Relaxed structures from a DFT study of the gas-phase reaction Al(CH3CH(CH3)O)(CH3)2 + Si(CH3)(OSiH3)3 → Al(CH3)3 + Si(OSiH3)3(OCH(CH3)2); second reactant: a molecular model of a methyl, surface modeled: a low-k organosilicate

They can include metastable forms and fragments. Learned potentials proposed many of the starting structures.

The reactants' complex (1 Al, 6 C, 25 H, 4 O and 4 Si atoms, singlet), relaxed in ωB97X-D3(BJ):
40
pbc="F F F"
Al -0.879 1.704 0.022
C -2.744 1.908 0.563
H -3.365 2.343 -0.238
H -2.842 2.578 1.435
H -3.2 0.941 0.84
C 0.225 3.215 -0.531
H -0.193 3.742 -1.407
H 0.306 3.965 0.275
H 1.25 2.904 -0.795
C -2.145 -0.06 -2.657
H -2.809 -0.642 -2
H -2.444 1 -2.593
H -2.296 -0.393 -3.695
C -0.689 -0.229 -2.245
H -0.409 -1.293 -2.308
C 0.27 0.582 -3.107
H 0.218 0.248 -4.155
H 1.3 0.458 -2.746
H 0.012 1.653 -3.074
O -0.554 0.15 -0.871
C -0.956 -2.188 0.444
H -1.696 -1.942 1.225
H -0.531 -3.171 0.696
H -1.499 -2.279 -0.506
Si 0.35 -0.858 0.439
O 1.648 -0.983 -0.57
Si 3.219 -1.29 -0.192
H 3.975 -1.255 -1.471
H 3.395 -2.631 0.423
H 3.768 -0.254 0.718
O 1.205 -1.347 1.863
Si 1.281 -2.636 2.859
H 1.543 -3.891 2.106
H 2.383 -2.41 3.83
H 0.006 -2.803 3.608
O 0.041 0.654 1.274
Si 0.623 0.998 2.813
H 0.037 0.106 3.836
H 0.099 2.372 3.036
H 2.097 1.034 2.855
